Relaxed structures: Ta(110) on Ti-ended Ti2SC(0001) (211 MAX structure)

The metal film is strained to fit the substrate, and the learned potential PET-MAD placed it. DFT then relaxed the substrate's upper half and the film's two nearest planes, with the rest of the film rigid.

The substrate's slab alone (10 C, 10 S and 20 Ti atoms), relaxed in r2SCAN+rVV10:
40
Lattice="-4.7932 2.7673 0 -1.5977 -8.302 0 0 0 30.1719" pbc="T T F"
S -4.793 -4.612 5.5
S -1.598 -4.612 5.5
S -3.196 -1.845 5.5
S -4.793 0.923 5.5
S -1.598 0.923 5.5
Ti -1.599 -6.457 7.004
Ti -3.196 -3.69 7.004
Ti -4.794 -0.922 7.004
Ti -1.599 -0.922 7.004
Ti -3.196 1.845 7.004
C -3.196 -5.534 8.258
C -4.793 -2.767 8.258
C -1.598 -2.767 8.258
C -3.196 0 8.258
C 0 0 8.258
Ti -4.793 -4.612 9.351
Ti -1.598 -4.612 9.351
Ti -3.195 -1.845 9.351
Ti -4.793 0.923 9.351
Ti -1.598 0.922 9.351
S -1.598 -6.457 11.041
S -3.195 -3.69 11.041
S -4.793 -0.922 11.041
S -1.598 -0.922 11.041
S -3.195 1.845 11.041
Ti -4.793 -4.612 12.718
Ti -1.598 -4.612 12.718
Ti -3.195 -1.845 12.718
Ti -4.793 0.922 12.718
Ti -1.598 0.922 12.718
C -3.195 -5.535 13.901
C -4.793 -2.768 13.901
C -1.598 -2.768 13.901
C -3.195 0 13.901
C 0 0 13.901
Ti -1.598 -6.457 14.904
Ti -3.196 -3.69 14.904
Ti -4.794 -0.923 14.904
Ti -1.598 -0.923 14.904
Ti -3.196 1.845 14.904

The strained film alone (24 Ta atoms), relaxed in r2SCAN+rVV10:
24
Lattice="-4.7932 2.7673 0 -1.5977 -8.302 0 0 0 30.1719" pbc="T T F"
Ta -1.712 -7.515 17.164
Ta -4.108 -6.132 17.164
Ta -1.179 -4.748 17.164
Ta -3.576 -3.364 17.164
Ta -0.647 -1.981 17.164
Ta -3.043 -0.597 17.164
Ta -2.645 -5.442 19.469
Ta -5.042 -4.059 19.469
Ta -2.113 -2.675 19.469
Ta -4.509 -1.291 19.469
Ta -1.58 0.092 19.469
Ta -3.977 1.476 19.469
Ta -1.712 -7.523 21.81
Ta -4.109 -6.139 21.81
Ta -1.18 -4.755 21.81
Ta -3.576 -3.372 21.81
Ta -0.647 -1.988 21.81
Ta -3.044 -0.604 21.81
Ta -2.644 -5.447 24.141
Ta -5.041 -4.063 24.141
Ta -2.112 -2.68 24.141
Ta -4.508 -1.296 24.141
Ta -1.579 0.088 24.141
Ta -3.976 1.471 24.141
